Relaxed crystal structures

Al2Ge2Te5 (P-3m1), relaxed in r2SCAN+rVV10:
{"group": "P-3m1", "cell": {"a": 4.196, "c": 17.773}, "sites": [["Te", "1a", 0, 0, 0], ["Ge", "2d", "1/3", "2/3", 0.098], ["Te", "2d", "2/3", "1/3", 0.1893], ["Al", "2d", "2/3", "1/3", 0.3322], ["Te", "2d", "1/3", "2/3", 0.399]]}

Ge2TeSe (P21/m), relaxed in r2SCAN+rVV10:
{"group": "P2_1/m", "cell": {"a": 11.311, "b": 3.968, "c": 4.649, "beta": 91.17}, "sites": [["Ge", "2e", 0.1124, 0.25, 0.1265], ["Se", "2e", 0.8604, 0.25, 0.5168], ["Ge", "2e", 0.6395, 0.25, 0.411], ["Te", "2e", 0.3494, 0.25, -0.0071]]}

AlGe2HTe (P3m1), relaxed in r2SCAN+rVV10:
{"group": "P3m1", "cell": {"a": 4.039, "c": 8.339}, "sites": [["H", "1a", 0, 0, 0], ["Ge", "1a", 0, 0, 0.1848], ["Ge", "1b", "1/3", "2/3", 0.278], ["Al", "1b", "1/3", "2/3", 0.572], ["Te", "1c", "2/3", "1/3", 0.7241]]}
